Relaxed crystal structures

LiCuInGaTe4 (I-4), relaxed in r2SCAN+rVV10:
{"group": "I-4", "cell": {"a": 6.245, "c": 12.125}, "sites": [["Li", "2a", 0, 0, 0], ["Cu", "2c", 0, 0.5, 0.25], ["In", "2d", 0, 0.5, 0.75], ["Ga", "2b", 0, 0, 0.5], ["Te", "8g", 0.228, 0.2605, 0.3765]]}
